Relaxed structures: Ca2VIr3

One point defect at a time was put into Ca2VIr3: Ca vacancy; V vacancy. The perfect cell has 36 atoms. Its lattice was held, and the atoms relaxed.

A neutral Ca vacancy in Ca2VIr3 (P63/mmc), 36-atom cell, relaxed in r2SCAN:
{"group": "R3", "cell": {"a": 9.587, "c": 23.754}, "sites": [["Ca", "3a", 0, 0, 0.0235], ["Ca", "3a", 0, 0, 0.1458], ["Ca", "3a", 0, 0, 0.4458], ["Ca", "3a", 0, 0, 0.6886], ["Ca", "3a", 0, 0, 0.812], ["Ca", "9b", 0.0006, 0.3232, 0.3126], ["Ca", "9b", 0.0049, 0.3381, 0.1902], ["Ir", "9b", 0.0006, 0.8389, 0.5814], ["Ir", "9b", 0.0007, 0.4954, 0.4174], ["Ir", "9b", 0.0102, 0.5038, 0.751], ["Ir", "9b", 0.1619, 0.1618, 0.2522], ["Ir", "9b", 0.1649, 0.1642, 0.918], ["Ir", "9b", 0.1705, 0.3439, 0.4175], ["V", "9b", 0.0001, 0.6689, 0.3338], ["V", "9b", 0.0013, 0.6676, 0.1685]]}

A neutral Ca vacancy in Ca2VIr3 (P63/mmc), 36-atom cell, relaxed in PBEsol:
{"group": "R3", "cell": {"a": 9.5, "c": 23.726}, "sites": [["Ca", "3a", 0, 0, 0.1885], ["Ca", "3a", 0, 0, 0.3114], ["Ca", "3a", 0, 0, 0.5483], ["Ca", "3a", 0, 0, 0.8545], ["Ca", "3a", 0, 0, 0.9764], ["Ca", "9b", 0.0002, 0.3299, 0.4765], ["Ca", "9b", 0.0097, 0.3425, 0.3543], ["Ir", "9b", 0, 0.8381, 0.748], ["Ir", "9b", 0.0007, 0.8362, 0.0822], ["Ir", "9b", 0.0084, 0.502, 0.916], ["Ir", "9b", 0.162, 0.1614, 0.4186], ["Ir", "9b", 0.1625, 0.3339, 0.916], ["Ir", "9b", 0.1687, 0.3414, 0.5826], ["V", "9b", 0.0001, 0.6699, 0.6662], ["V", "9b", 0.0004, 0.666, 0.1652]]}

A neutral V vacancy in Ca2VIr3 (P63/mmc), 36-atom cell, relaxed in r2SCAN:
{"group": "R-3", "cell": {"a": 9.587, "c": 23.754}, "sites": [["Ca", "18f", 0.0001, 0.3226, 0.0223], ["Ca", "18f", 0.0003, 0.331, 0.1439], ["Ir", "18f", 0.0017, 0.1631, 0.9114], ["Ir", "18f", 0.0021, 0.1747, 0.2526], ["Ir", "18f", 0.0035, 0.8307, 0.4166], ["V", "3b", 0, 0, 0.5], ["V", "6c", 0, 0, 0.1773], ["V", "6c", 0, 0, 0.335]]}

A neutral V vacancy in Ca2VIr3 (P63/mmc), 36-atom cell, relaxed in PBEsol:
{"group": "R-3", "cell": {"a": 9.5, "c": 23.726}, "sites": [["Ca", "18f", 0.0002, 0.6767, 0.0224], ["Ca", "18f", 0.0002, 0.6688, 0.1438], ["Ir", "18f", 0.0013, 0.8376, 0.9119], ["Ir", "18f", 0.0015, 0.8274, 0.2523], ["Ir", "18f", 0.0027, 0.1724, 0.4166], ["V", "3b", 0, 0, 0.5], ["V", "6c", 0, 0, 0.1759], ["V", "6c", 0, 0, 0.3343]]}
